Relaxed structures from a DFT study of C on Se's site in free-standing monolayer SnSe (puckered)

They can include metastable forms and reference structures, such as a clean host or a free molecule. Learned potentials proposed many of the starting structures, and made any amorphous part.

A slab (CSe49Sn50, charge +1, net moment 1 μB), relaxed in HSE06:
100
Lattice="20.9809 0 0 0 22.5508 0 0 0 19" pbc="T T F"
Sn 0.224 0.45 7.507
Se 2.137 20.893 8.129
Sn 4.332 0.069 8.27
Sn 16.619 0.159 8.314
Se 18.809 2.723 8.312
Sn 12.578 13.468 8.288
Sn 8.354 13.56 8.337
Sn 8.42 18.023 8.266
Sn 4.231 18.091 8.341
Sn 12.578 18.066 8.298
Sn 0.004 18.18 8.307
Sn 8.407 0.032 8.361
Sn 12.553 0.099 8.387
Sn 12.585 4.597 8.435
Sn 16.78 4.649 8.419
Sn 0.003 9.035 8.438
Sn 4.132 9.035 8.45
Sn 8.399 9.046 8.423
Sn 16.823 9.019 8.404
Sn 12.609 9.09 8.423
Sn 16.817 13.528 8.352
Sn 0.007 13.554 8.366
Sn 4.172 13.587 8.356
Se 6.321 16.153 8.436
Sn 16.767 18.035 8.399
Se 14.684 2.706 8.502
Sn 20.978 4.466 8.512
Sn 8.445 4.622 8.47
Sn 4.33 4.687 8.525
Se 10.474 11.585 8.48
Se 6.243 11.701 8.545
Se 14.736 11.657 8.536
Se 10.54 16.154 8.45
Se 14.718 16.192 8.493
Se 2.032 16.276 8.505
Se 6.341 20.677 8.508
Se 10.503 20.726 8.502
Se 14.656 20.753 8.51
Se 10.516 2.708 8.573
Se 6.353 2.772 8.594
Se 6.183 7.049 8.608
Se 18.92 7.12 8.618
Se 10.498 7.203 8.598
Se 14.705 7.175 8.595
Se 2.094 11.675 8.57
Se 18.897 11.662 8.561
Se 18.93 16.271 8.603
Se 18.87 20.949 8.609
Se 2.073 7.16 8.652
Se 1.801 2.286 8.912
C 20.121 22.252 9.343
Sn 0.898 21.403 10.388
Sn 19.404 1.426 10.625
Se 12.595 13.882 10.947
Se 8.455 18.384 10.94
Se 0.064 18.899 10.948
Se 4.378 0.315 10.961
Se 8.417 0.421 11.024
Se 16.823 0.474 10.963
Se 8.421 13.897 10.978
Se 20.977 13.939 11.031
Se 4.139 14.046 11.02
Se 16.807 13.959 11.031
Se 4.296 18.309 10.988
Se 12.589 18.46 10.97
Se 12.613 0.446 11.052
Se 12.608 4.932 11.102
Se 16.787 4.884 11.087
Se 8.414 4.961 11.141
Se 0.003 9.432 11.105
Se 4.194 9.439 11.102
Se 8.343 9.426 11.065
Se 16.798 9.423 11.063
Se 12.588 9.457 11.076
Sn 10.453 15.761 11.124
Sn 6.186 16.024 11.141
Se 16.695 18.417 11.073
Sn 14.732 2.399 11.193
Se 4.148 4.85 11.17
Se 20.95 4.87 11.151
Sn 2.087 11.32 11.248
Sn 6.272 11.337 11.217
Sn 14.695 11.291 11.222
Sn 18.892 11.305 11.239
Sn 10.445 11.366 11.175
Sn 14.65 15.778 11.168
Sn 2.09 15.904 11.172
Sn 6.28 20.206 11.188
Sn 10.478 20.324 11.17
Sn 18.623 20.327 11.25
Sn 14.599 20.379 11.185
Sn 6.327 2.297 11.262
Sn 10.496 2.297 11.252
Sn 2.024 6.731 11.334
Sn 18.907 6.739 11.309
Sn 6.236 6.758 11.318
Sn 10.519 6.834 11.286
Sn 14.747 6.8 11.281
Sn 18.887 15.785 11.252
Sn 1.991 1.5 11.493

A slab (CSe49Sn50, charge +1, net moment 1 μB), relaxed in HSE06:
100
Lattice="20.9809 0 0 0 22.5508 0 0 0 19" pbc="T T F"
Sn 20.875 1.02 7.542
Se 2.315 20.377 7.626
Sn 20.911 17.955 8.168
Sn 4.193 18.029 8.268
Sn 20.93 13.503 8.415
Sn 4.158 13.575 8.407
Sn 8.432 17.981 8.412
Sn 4.108 22.402 8.383
Sn 8.359 0.111 8.524
Sn 12.532 0.072 8.483
Sn 16.644 0.285 8.505
Sn 4.252 4.682 8.509
Sn 20.956 4.708 8.496
Sn 16.78 9 8.537
Sn 4.169 9.114 8.487
Sn 8.33 9.095 8.533
Sn 20.959 9.09 8.513
Sn 12.603 13.453 8.462
Sn 16.745 13.515 8.519
Sn 8.334 13.672 8.474
Se 2.013 16.192 8.477
Sn 16.773 18.123 8.5
Sn 12.579 18.169 8.48
Sn 8.369 4.572 8.563
Sn 12.529 4.626 8.573
Sn 16.622 4.761 8.59
Sn 12.476 9.138 8.603
Se 6.451 15.983 8.552
Se 14.685 20.774 8.627
Se 1.953 2.642 8.668
Se 6.213 2.711 8.696
Se 10.468 2.709 8.741
Se 6.24 7.147 8.703
Se 14.754 7.058 8.748
Se 2.084 7.246 8.717
Se 10.615 11.526 8.658
Se 2.069 11.662 8.654
Se 18.817 11.654 8.685
Se 6.251 11.754 8.663
Se 10.546 16.19 8.651
Se 18.838 16.169 8.668
Se 14.732 16.315 8.664
Se 6.271 20.731 8.672
Se 10.432 20.769 8.678
Se 19.016 21.094 8.685
Se 19.018 2.679 8.772
Se 14.63 2.768 8.774
Se 10.391 7.187 8.754
Se 18.899 7.161 8.788
Se 14.694 11.587 8.764
C 20.451 22.296 9.36
Sn 1.135 21.009 9.787
Se 0.157 18.828 10.794
Sn 19.872 1.251 10.934
Se 4.272 18.21 10.93
Se 3.06 22.173 10.988
Se 4.2 9.476 11.147
Se 8.527 13.819 11.126
Se 20.944 13.903 11.073
Se 12.657 13.966 11.112
Se 4.081 14.055 11.066
Se 8.369 18.427 11.084
Se 12.579 18.525 11.13
Se 12.581 0.402 11.161
Se 16.749 0.384 11.158
Se 8.36 0.532 11.189
Se 16.825 4.875 11.243
Se 0.064 4.951 11.16
Se 4.121 4.963 11.167
Se 12.555 4.993 11.247
Se 16.797 9.389 11.211
Se 8.316 9.53 11.183
Se 20.97 9.475 11.178
Se 16.77 13.972 11.188
Sn 2.031 15.892 11.179
Sn 6.137 16.012 11.232
Se 16.828 18.564 11.164
Sn 1.789 2.268 11.324
Se 8.251 4.822 11.272
Se 12.572 9.287 11.271
Sn 2.08 11.35 11.338
Sn 6.249 11.415 11.341
Sn 10.366 11.451 11.343
Sn 10.508 15.787 11.324
Sn 18.872 15.763 11.327
Sn 14.658 15.873 11.335
Sn 6.196 20.15 11.308
Sn 10.472 20.331 11.341
Sn 18.755 20.435 11.303
Sn 14.692 20.533 11.315
Sn 10.514 2.306 11.408
Sn 14.719 2.271 11.433
Sn 6.497 2.606 11.363
Sn 6.184 6.826 11.387
Sn 14.747 6.799 11.444
Sn 2.065 6.879 11.399
Sn 10.607 6.94 11.416
Sn 14.67 11.187 11.431
Sn 18.877 11.324 11.368
Sn 18.878 6.749 11.458

A slab (CSe49Sn50, net moment 2 μB), relaxed in HSE06:
100
Lattice="20.9809 0 0 0 22.5508 0 0 0 19" pbc="T T F"
Sn 4.21 0.01 7.991
Sn 12.571 0.053 8.038
Sn 16.751 0.061 7.993
Sn 8.399 18.035 8.019
Sn 12.58 18.069 8.029
Sn 16.772 18.056 8.008
Sn 20.967 18.119 8.025
Sn 8.371 0.033 8.051
Sn 20.944 0.039 8.116
Se 2.115 2.663 8.131
Sn 20.967 4.489 8.094
Sn 4.182 4.561 8.097
Sn 8.38 4.559 8.14
Sn 12.599 13.517 8.087
Sn 16.794 13.545 8.112
Sn -0.001 13.576 8.124
Sn 4.184 13.595 8.126
Sn 8.389 13.574 8.114
Sn 4.191 18.079 8.096
Se 14.66 20.711 8.141
Se 18.861 20.738 8.112
Se 6.278 2.666 8.223
Se 10.49 2.693 8.244
Sn 16.869 4.48 8.215
Sn 12.605 4.574 8.158
Sn 0 9.049 8.184
Sn 12.605 9.041 8.178
Sn 16.801 9.032 8.189
Sn 4.182 9.07 8.171
Sn 8.39 9.065 8.162
Se 2.057 16.213 8.225
Se 6.314 16.159 8.184
Se 10.51 16.158 8.193
Se 14.688 16.19 8.206
Se 18.875 16.198 8.21
Se 2.061 20.742 8.189
Se 6.305 20.675 8.16
Se 10.485 20.718 8.176
Se 14.707 2.68 8.266
Se 14.719 7.14 8.331
Se 2.094 7.174 8.326
Se 6.292 7.191 8.311
Se 10.485 7.166 8.322
Se 18.898 7.159 8.34
Se 10.515 11.649 8.257
Se 14.711 11.646 8.298
Se 2.092 11.693 8.305
Se 6.27 11.701 8.297
Se 18.886 11.673 8.299
Se 18.965 2.564 8.424
C 0.216 0.447 10.25
Se 4.166 0.315 10.658
Se 16.796 0.312 10.662
Se 8.369 0.409 10.719
Se 12.59 0.401 10.713
Sn 1.857 2.013 10.746
Se 12.609 13.937 10.749
Se 4.271 18.324 10.742
Se 8.414 18.424 10.691
Se 12.585 18.468 10.692
Se 16.758 18.48 10.683
Se 20.924 18.592 10.673
Se 0.02 4.829 10.765
Se 4.195 4.884 10.766
Se 8.372 4.889 10.809
Se 12.594 4.9 10.825
Se 0.007 9.446 10.843
Se 4.194 9.448 10.831
Se 12.588 9.426 10.829
Se 16.8 9.416 10.849
Se 8.384 9.464 10.818
Se 8.43 13.92 10.757
Se 4.161 14.025 10.784
Se 16.789 13.975 10.771
Se 20.963 13.975 10.782
Sn 6.228 20.253 10.836
Sn 10.484 20.335 10.84
Sn 18.796 20.339 10.79
Sn 14.675 20.403 10.814
Sn 1.45 21.123 10.788
Sn 14.761 2.235 10.921
Sn 6.225 2.257 10.885
Sn 10.47 2.275 10.907
Se 16.801 4.874 10.858
Sn 10.471 11.359 10.937
Sn 10.471 15.806 10.867
Sn 14.675 15.832 10.876
Sn 2.085 15.916 10.896
Sn 18.886 15.876 10.883
Sn 6.207 15.996 10.88
Sn 19.417 1.666 10.983
Sn 2.084 6.717 10.991
Sn 18.914 6.708 11.005
Sn 6.253 6.768 10.98
Sn 10.489 6.767 10.992
Sn 14.729 6.765 11.009
Sn 2.094 11.332 10.977
Sn 6.291 11.344 10.968
Sn 14.688 11.286 10.975
Sn 18.892 11.319 10.975

A slab (CSe49Sn50), relaxed in HSE06:
100
Lattice="20.9809 0 0 0 22.5508 0 0 0 19" pbc="T T F"
Sn 0.239 0.25 7.691
Sn 16.692 0.103 8.246
Sn 8.402 0.006 8.344
Sn 4.305 0.052 8.287
Sn 12.585 0.052 8.342
Se 18.833 2.677 8.297
Sn 20.932 4.468 8.273
Sn 8.501 4.64 8.342
Sn 12.605 4.572 8.315
Sn 16.8 4.575 8.286
Sn 16.815 9.043 8.32
Se 2.184 20.817 8.321
Sn 4.361 4.685 8.387
Sn 0 9.071 8.358
Sn 4.135 9.059 8.374
Sn 12.66 9.14 8.359
Sn 8.477 9.151 8.408
Sn 12.559 13.486 8.354
Sn 0.007 13.595 8.377
Sn 4.162 13.648 8.409
Sn 8.312 13.629 8.394
Sn 16.829 13.59 8.373
Sn 8.396 18.046 8.358
Sn 16.729 18.011 8.427
Sn 4.199 18.128 8.434
Sn 12.552 18.086 8.351
Sn 20.967 18.188 8.357
Se 10.519 2.696 8.545
Se 14.671 2.697 8.486
Se 6.408 2.819 8.518
Se 6.131 7.016 8.534
Se 14.704 7.206 8.539
Se 18.903 7.171 8.512
Se 10.528 7.302 8.542
Se 10.391 11.557 8.498
Se 14.723 11.721 8.531
Se 6.315 16.167 8.537
Se 14.656 16.158 8.528
Se 10.499 20.706 8.529
Se 14.679 20.718 8.532
Se 1.86 2.395 8.58
Se 2.082 7.209 8.559
Se 2.094 11.717 8.571
Se 18.893 11.709 8.561
Se 6.237 11.765 8.592
Se 10.518 16.19 8.558
Se 18.891 16.25 8.585
Se 2.03 16.287 8.583
Se 6.324 20.672 8.576
Se 18.924 20.921 8.703
C 20.183 22.173 9.599
Sn 19.418 1.43 10.68
Sn 0.99 21.334 10.713
Se 4.341 0.52 10.949
Se 16.817 0.47 10.895
Se 20.935 4.882 10.942
Se 8.437 0.429 10.993
Se 12.626 0.439 11.003
Se 16.794 4.892 10.957
Se 12.619 4.957 10.978
Se 8.473 5.053 11.018
Se 16.806 9.43 10.984
Se 20.978 9.435 11.03
Se 4.176 9.465 11.033
Se 12.61 9.505 11.024
Se 12.542 13.83 11.009
Se 8.418 13.92 11.033
Se 16.794 13.982 11.049
Se 20.961 13.958 11.038
Se 8.43 18.43 11.025
Se 12.588 18.491 11.011
Se 20.957 18.743 11.001
Se 4.002 4.698 11.06
Se 8.256 9.348 11.072
Se 4.126 14.053 11.074
Se 4.283 18.323 11.078
Se 16.671 18.366 11.089
Sn 2.28 2.342 11.222
Sn 6.391 2.345 11.186
Sn 10.534 2.287 11.206
Sn 14.769 2.376 11.157
Sn 1.995 6.707 11.214
Sn 18.889 6.749 11.179
Sn 14.766 6.789 11.201
Sn 6.398 6.881 11.19
Sn 10.598 6.881 11.213
Sn 2.071 11.329 11.233
Sn 6.225 11.341 11.247
Sn 14.731 11.317 11.207
Sn 18.897 11.301 11.225
Sn 10.473 11.367 11.177
Sn 10.435 15.765 11.225
Sn 14.642 15.768 11.203
Sn 18.888 15.832 11.244
Sn 2.062 15.913 11.246
Sn 6.161 16.033 11.236
Sn 6.259 20.231 11.249
Sn 10.483 20.355 11.202
Sn 14.63 20.37 11.202
Sn 18.673 20.277 11.309

A slab (CSe49Sn50), relaxed in HSE06:
100
Lattice="20.9809 0 0 0 22.5508 0 0 0 19" pbc="T T F"
Sn 0.214 0.384 7.504
Se 2.153 20.838 8.136
Sn 4.324 0.031 8.248
Sn 16.642 0.096 8.192
Sn 8.39 0.018 8.346
Sn 12.56 0.08 8.329
Se 18.855 2.755 8.252
Sn 12.583 4.581 8.333
Sn 16.792 4.638 8.301
Sn 12.578 13.472 8.333
Sn 8.422 18.02 8.32
Sn 12.571 18.072 8.332
Sn 0.004 18.167 8.329
Sn 0.055 4.43 8.422
Sn 8.456 4.615 8.397
Sn 16.838 9.008 8.363
Sn 0.011 9.062 8.419
Sn 4.149 9.072 8.437
Sn 8.421 9.096 8.44
Sn 12.623 9.112 8.398
Sn 0.008 13.57 8.408
Sn 4.173 13.625 8.427
Sn 8.351 13.603 8.398
Sn 16.821 13.551 8.389
Sn 16.756 18.035 8.445
Sn 4.225 18.101 8.41
Se 10.506 2.686 8.548
Se 14.671 2.725 8.472
Sn 4.352 4.733 8.495
Se 10.454 11.595 8.513
Se 6.322 16.158 8.52
Se 10.548 16.159 8.532
Se 14.699 16.195 8.537
Se 6.34 20.642 8.549
Se 10.488 20.727 8.512
Se 14.661 20.721 8.504
Se 6.343 2.805 8.569
Se 6.168 7.048 8.592
Se 18.946 7.13 8.578
Se 14.7 7.193 8.566
Se 10.492 7.258 8.587
Se 2.103 11.702 8.616
Se 14.746 11.678 8.558
Se 18.891 11.689 8.599
Se 6.248 11.758 8.624
Se 2.033 16.273 8.58
Se 18.925 16.267 8.635
Se 18.848 20.874 8.613
Se 2.096 7.229 8.651
Se 1.77 2.2 8.918
C 20.116 22.196 9.329
Sn 0.885 21.37 10.382
Sn 19.41 1.41 10.552
Se 16.82 0.481 10.836
Se 4.384 0.304 10.93
Se 8.401 0.44 10.998
Se 12.622 0.444 10.988
Se 12.602 4.937 11.002
Se 16.799 4.878 10.976
Se 16.807 9.399 11.023
Se 8.435 13.927 11.035
Se 12.597 13.861 10.984
Se 8.464 18.394 10.98
Se 12.591 18.508 10.991
Se 0.047 18.89 10.97
Sn 14.749 2.396 11.136
Se -0.002 4.87 11.063
Se 4.142 4.862 11.142
Se 8.426 4.965 11.069
Se 8.335 9.429 11.083
Se 20.978 9.442 11.089
Se 4.209 9.458 11.096
Se 12.598 9.465 11.056
Se 20.967 13.939 11.067
Se 16.801 13.983 11.065
Se 4.131 14.067 11.088
Se 4.284 18.322 11.051
Se 16.688 18.409 11.111
Sn 6.307 2.309 11.228
Sn 10.5 2.296 11.211
Sn 18.922 6.714 11.249
Sn 14.759 6.775 11.229
Sn 14.713 11.273 11.233
Sn 10.455 11.358 11.202
Sn 10.465 15.768 11.206
Sn 14.641 15.774 11.21
Sn 2.072 15.906 11.245
Sn 6.182 16.037 11.224
Sn 6.275 20.213 11.231
Sn 18.608 20.33 11.248
Sn 10.473 20.351 11.181
Sn 14.603 20.41 11.18
Sn 2.026 6.737 11.313
Sn 6.244 6.753 11.29
Sn 10.53 6.828 11.255
Sn 2.087 11.317 11.282
Sn 6.273 11.344 11.284
Sn 18.884 11.287 11.266
Sn 18.887 15.797 11.282
Sn 1.966 1.423 11.496

A slab (CSe49Sn50, charge -1, net moment 1 μB), relaxed in HSE06:
100
Lattice="20.9809 0 0 0 22.5508 0 0 0 19" pbc="T T F"
Sn 0.326 0.294 7.655
Sn 12.551 13.444 8.096
Sn 12.586 0.085 8.247
Sn 16.733 0.073 8.203
Se 18.862 2.737 8.209
Sn 0 4.49 8.249
Sn 8.422 4.595 8.249
Sn 12.601 4.554 8.194
Sn 16.807 4.599 8.174
Sn 8.347 8.997 8.191
Sn 16.811 9.032 8.161
Sn 0.012 9.064 8.223
Sn 4.16 9.054 8.232
Sn 12.602 9.095 8.171
Sn 0.012 13.61 8.243
Sn 4.184 13.634 8.246
Sn 8.356 13.598 8.185
Sn 16.797 13.563 8.188
Sn 8.405 18.056 8.218
Sn 12.571 18.105 8.207
Sn 4.27 0.012 8.302
Sn 8.382 0.032 8.28
Se 10.441 11.6 8.274
Se 14.679 11.624 8.287
Sn 16.753 18.02 8.298
Sn 4.199 18.139 8.348
Se 10.506 2.683 8.422
Se 14.691 2.685 8.381
Sn 4.22 4.546 8.35
Se 6.179 7.053 8.391
Se 2.099 7.214 8.449
Se 10.461 7.195 8.355
Se 14.702 7.198 8.363
Se 18.924 7.156 8.384
Se 2.103 11.72 8.406
Se 6.259 11.747 8.382
Se 18.905 11.717 8.376
Se 6.31 16.193 8.381
Se 10.531 16.201 8.36
Se 14.68 16.213 8.353
Se 18.838 16.158 8.396
Sn 20.946 18.119 8.354
Se 10.489 20.744 8.421
Se 14.689 20.732 8.411
Se 6.314 2.744 8.469
Se 2.058 16.264 8.469
Se 6.327 20.666 8.507
Se 2.127 20.824 8.481
Se 1.902 2.405 8.718
Se 18.983 20.935 8.723
C 20.182 22.301 9.511
Sn 19.357 1.513 10.61
Se 12.569 13.832 10.75
Se 16.8 0.459 10.844
Se 16.79 4.924 10.837
Se 12.606 4.972 10.843
Se 8.329 9.409 10.83
Se 12.566 9.445 10.818
Se 16.798 9.447 10.812
Se 8.433 13.913 10.822
Se 16.724 13.885 10.835
Sn 0.881 21.547 10.78
Se 12.627 0.449 10.903
Se 8.422 0.461 10.925
Se 20.965 4.932 10.893
Se 8.414 4.98 10.905
Se 4.207 9.471 10.885
Se 20.977 9.463 10.882
Se -0.002 13.965 10.907
Se 4.178 14.006 10.908
Se 8.467 18.392 10.886
Se 12.592 18.496 10.866
Se 4.374 0.396 10.962
Se 4.131 4.873 10.981
Sn 14.741 6.819 11.031
Sn 10.522 6.865 11.029
Sn 6.286 11.347 11.042
Sn 10.445 11.322 10.957
Sn 14.698 11.328 10.969
Sn 18.872 11.329 11.038
Sn 10.472 15.742 11.016
Sn 14.651 15.695 11.017
Se 4.305 18.294 10.989
Se 20.797 18.318 11.009
Se 16.675 18.364 10.968
Sn 6.33 2.34 11.146
Sn 10.516 2.317 11.087
Sn 14.767 2.382 11.051
Sn 2.029 6.774 11.115
Sn 6.24 6.768 11.077
Sn 18.903 6.774 11.058
Sn 2.098 11.334 11.064
Sn 2.088 15.869 11.125
Sn 18.945 15.899 11.081
Sn 6.2 15.993 11.075
Sn 10.495 20.341 11.08
Sn 14.642 20.377 11.075
Sn 6.284 20.188 11.169
Sn 2.042 1.792 11.345
Sn 18.759 20.116 11.291

A slab (CSe49Sn50, charge +2), relaxed in rev-vdW-DF2:
100
Lattice="21.3365 0 0 0 21.9672 0 0 0 19" pbc="T T F"
Sn 0.069 0.652 7.521
Se 2.108 20.105 7.742
Sn 0.022 17.559 8.299
Se 19.227 2.615 8.424
Sn 21.261 4.658 8.351
Sn 4.163 0.021 8.491
Sn 17.02 0.229 8.487
Sn 4.343 4.568 8.548
Sn 17.036 4.595 8.512
Sn 0.003 8.942 8.5
Sn 4.243 8.926 8.516
Sn 17.025 8.905 8.509
Sn 21.325 13.249 8.488
Sn 4.3 13.277 8.51
Sn 4.319 17.645 8.45
Sn 8.522 0.123 8.6
Sn 12.802 0.122 8.604
Se 1.909 2.503 8.64
Sn 8.541 4.463 8.628
Sn 12.802 4.492 8.586
Se 2.146 7.002 8.631
Se 19.166 6.984 8.642
Sn 8.532 8.866 8.635
Sn 12.776 8.877 8.637
Se 2.143 11.32 8.643
Sn 12.722 13.208 8.585
Sn 8.503 13.31 8.581
Sn 17.043 13.266 8.586
Se 2.117 15.687 8.562
Se 6.457 15.677 8.633
Sn 17.004 17.641 8.615
Sn 8.542 17.689 8.577
Sn 12.761 17.744 8.611
Se 14.96 2.549 8.689
Se 6.314 6.817 8.728
Se 14.924 6.917 8.711
Se 10.641 11.219 8.729
Se 6.425 11.345 8.712
Se 14.879 11.32 8.742
Se 19.15 11.328 8.657
Se 19.187 15.716 8.71
Se 14.944 15.772 8.736
Se 10.661 20.149 8.75
Se 6.327 20.162 8.708
Se 6.345 2.527 8.76
Se 10.676 2.546 8.757
Se 10.62 6.877 8.766
Se 10.686 15.794 8.764
Se 14.998 20.182 8.754
Se 19.423 20.382 8.798
C 20.713 21.729 9.526
Sn 1.164 20.579 10.107
Sn 19.939 1.476 10.811
Se 0.254 18.239 11.008
Se 21.308 4.848 11.07
Se 4.266 17.807 11.147
Se 17.344 0.454 11.197
Se 17.12 4.713 11.218
Se 17.051 9.135 11.235
Se 4.274 9.156 11.233
Se 21.326 9.154 11.22
Se 21.318 13.482 11.202
Se 4.218 13.57 11.225
Se 3.267 21.744 11.153
Se 8.545 0.404 11.313
Se 12.866 0.366 11.32
Se 4.066 4.606 11.266
Se 12.853 4.724 11.309
Se 8.438 9.06 11.348
Se 8.57 13.503 11.278
Se 12.772 13.518 11.295
Se 17.068 13.545 11.32
Sn 2.153 15.511 11.296
Se 17.094 17.923 11.332
Se 8.471 17.982 11.299
Se 12.837 17.999 11.333
Sn 15.088 2.38 11.405
Sn 1.903 2.556 11.354
Se 8.43 4.675 11.38
Sn 2.054 6.745 11.355
Sn 6.338 6.722 11.439
Sn 15.043 6.655 11.441
Sn 19.17 6.736 11.361
Se 12.746 9.082 11.357
Sn 2.115 11.112 11.371
Sn 6.358 11.104 11.433
Sn 19.216 11.102 11.38
Sn 19.195 15.403 11.412
Sn 6.266 15.64 11.378
Sn 6.257 19.781 11.416
Sn 10.736 2.275 11.479
Sn 6.595 2.477 11.46
Sn 10.808 6.712 11.471
Sn 14.913 11.016 11.455
Sn 10.569 11.1 11.458
Sn 10.598 15.449 11.476
Sn 14.864 15.451 11.458
Sn 19.077 19.816 11.471
Sn 10.656 19.926 11.468
Sn 14.899 19.93 11.465

A slab (CSe49Sn50, charge +1, net moment 1 μB), relaxed in rev-vdW-DF2:
100
Lattice="21.3365 0 0 0 21.9672 0 0 0 19" pbc="T T F"
Sn 0.228 0.32 7.662
Se 2.172 20.183 8.219
Sn 4.345 0.105 8.302
Sn 16.991 0.199 8.347
Se 19.166 2.549 8.307
Sn 12.773 13.218 8.346
Sn 4.264 13.305 8.347
Sn 0.013 17.719 8.318
Sn 4.262 17.714 8.34
Sn 8.537 17.657 8.334
Sn 12.768 17.7 8.347
Sn 8.557 0.1 8.356
Sn 12.799 0.123 8.391
Se 14.951 2.539 8.449
Sn 8.588 4.528 8.41
Sn 12.822 4.515 8.408
Sn 17.103 4.518 8.366
Sn 21.277 4.49 8.375
Sn 4.372 4.565 8.393
Sn 0.008 8.891 8.37
Sn 4.214 8.89 8.41
Sn 8.58 8.909 8.408
Sn 12.836 8.906 8.397
Sn 17.077 8.874 8.381
Sn 0.002 13.287 8.367
Sn 8.472 13.308 8.366
Sn 17.096 13.269 8.362
Se 6.408 15.716 8.426
Se 10.695 15.738 8.439
Se 2.095 15.762 8.431
Sn 17.024 17.618 8.427
Se 6.426 20.124 8.445
Se 1.989 2.416 8.514
Se 6.462 2.604 8.47
Se 10.694 2.572 8.492
Se 2.124 6.932 8.5
Se 6.304 6.851 8.5
Se 14.945 6.941 8.51
Se 19.213 6.936 8.479
Se 10.694 6.965 8.495
Se 2.129 11.343 8.471
Se 6.381 11.341 8.469
Se 10.617 11.258 8.456
Se 14.951 11.349 8.47
Se 19.209 11.328 8.48
Se 14.948 15.729 8.46
Se 19.203 15.761 8.494
Se 10.683 20.12 8.462
Se 14.948 20.16 8.484
Se 19.338 20.357 8.672
C 20.586 21.596 9.625
Sn 1.101 20.702 10.674
Sn 19.764 1.434 10.76
Se 4.347 0.395 11.014
Se 17.153 0.394 11.049
Se 4.289 17.878 11.029
Se 0.024 18.103 11.027
Se 8.567 0.343 11.063
Se 12.82 0.371 11.104
Se 4.126 4.579 11.119
Se 12.84 4.732 11.115
Se 17.086 4.706 11.073
Se 21.311 4.732 11.077
Se 8.569 4.812 11.124
Se 0.005 9.134 11.088
Se 8.454 9.078 11.122
Se 17.075 9.141 11.09
Se 4.266 9.164 11.111
Se 12.797 9.172 11.102
Se 8.543 13.523 11.058
Se 12.769 13.491 11.053
Se 17.082 13.546 11.088
Se 21.334 13.543 11.079
Se 4.227 13.584 11.062
Se 8.544 17.917 11.054
Se 12.814 17.94 11.065
Se 17.003 17.877 11.145
Sn 2.285 2.321 11.21
Sn 6.439 2.281 11.196
Sn 10.693 2.287 11.216
Sn 15.018 2.374 11.186
Sn 2.037 6.637 11.224
Sn 19.216 6.645 11.208
Sn 6.472 6.733 11.215
Sn 10.737 6.709 11.224
Sn 15.024 6.66 11.237
Sn 2.123 11.1 11.194
Sn 6.355 11.113 11.188
Sn 10.647 11.127 11.185
Sn 14.943 11.064 11.196
Sn 19.219 11.079 11.198
Sn 14.897 15.441 11.186
Sn 2.147 15.549 11.151
Sn 10.603 15.454 11.155
Sn 19.199 15.457 11.203
Sn 6.279 15.648 11.165
Sn 6.346 19.807 11.167
Sn 10.659 19.892 11.184
Sn 14.884 19.899 11.196
Sn 19.059 19.784 11.338

A slab (CSe49Sn50), relaxed in rev-vdW-DF2:
100
Lattice="21.3365 0 0 0 21.9672 0 0 0 19" pbc="T T F"
Sn 0.188 0.242 7.725
Sn 17.009 0.153 8.207
Se 19.19 2.539 8.246
Se 2.176 20.151 8.226
Sn 4.328 0.083 8.254
Sn 8.549 0.089 8.313
Sn 12.804 0.109 8.318
Sn 4.371 4.545 8.342
Sn 8.589 4.519 8.31
Sn 12.821 4.499 8.303
Sn 17.11 4.49 8.279
Sn 21.288 4.456 8.26
Sn 0.013 8.887 8.308
Sn 4.22 8.891 8.323
Sn 12.842 8.903 8.319
Sn 17.081 8.855 8.298
Sn 12.773 13.217 8.314
Sn 0.001 13.287 8.323
Sn 4.263 13.316 8.328
Sn 8.468 13.32 8.328
Sn 17.096 13.27 8.319
Sn 0 17.702 8.257
Sn 4.249 17.718 8.34
Sn 8.53 17.65 8.318
Sn 12.764 17.695 8.315
Se 14.927 2.544 8.39
Se 6.455 2.613 8.412
Se 10.68 2.55 8.431
Se 6.282 6.826 8.433
Se 14.943 6.928 8.434
Se 19.214 6.927 8.397
Se 2.134 6.961 8.432
Se 10.682 6.987 8.425
Sn 8.585 8.916 8.353
Se 10.6 11.247 8.391
Se 2.125 11.343 8.425
Se 19.201 11.33 8.425
Se 6.38 11.364 8.442
Se 14.946 11.353 8.412
Se 2.093 15.749 8.417
Se 6.398 15.711 8.412
Se 10.691 15.738 8.426
Se 14.931 15.723 8.408
Se 19.189 15.751 8.443
Sn 17.019 17.624 8.394
Se 6.413 20.103 8.42
Se 10.668 20.116 8.417
Se 14.943 20.137 8.434
Se 1.975 2.374 8.468
Se 19.308 20.293 8.6
C 20.552 21.503 9.7
Sn 19.744 1.413 10.709
Sn 1.114 20.632 10.708
Se 17.13 0.374 10.912
Se 8.561 0.342 11.015
Se 4.356 0.399 10.961
Se 12.815 0.358 11.028
Se 12.831 4.731 11.013
Se 17.086 4.693 10.986
Se 21.318 4.728 10.966
Se 8.575 4.811 11.026
Se 17.072 9.125 11.006
Se 21.331 9.13 11.025
Se 4.264 9.165 11.028
Se 12.8 9.171 11.023
Se 8.548 13.525 11.018
Se 12.761 13.467 11.012
Se 17.071 13.549 11.038
Se 21.318 13.536 11.03
Se 4.22 13.576 11.04
Se 4.283 17.869 11.025
Se 8.539 17.911 11.03
Se 12.809 17.95 11.025
Se 21.325 18.052 10.966
Sn 6.441 2.283 11.133
Sn 10.695 2.279 11.145
Sn 15.014 2.354 11.107
Se 4.115 4.572 11.068
Sn 2.033 6.634 11.143
Sn 19.22 6.626 11.115
Sn 6.482 6.733 11.135
Sn 10.739 6.704 11.143
Se 8.445 9.069 11.063
Sn 2.123 11.091 11.141
Sn 10.658 11.125 11.114
Sn 14.949 11.056 11.133
Sn 19.214 11.065 11.136
Sn 10.606 15.442 11.142
Sn 2.136 15.532 11.134
Sn 14.913 15.452 11.134
Sn 6.276 15.637 11.149
Se 16.99 17.859 11.097
Sn 6.34 19.8 11.14
Sn 10.662 19.889 11.136
Sn 14.897 19.883 11.146
Sn 2.287 2.325 11.152
Sn 15.025 6.642 11.15
Sn 6.352 11.105 11.154
Sn 19.193 15.465 11.153
Sn 19.108 19.829 11.275
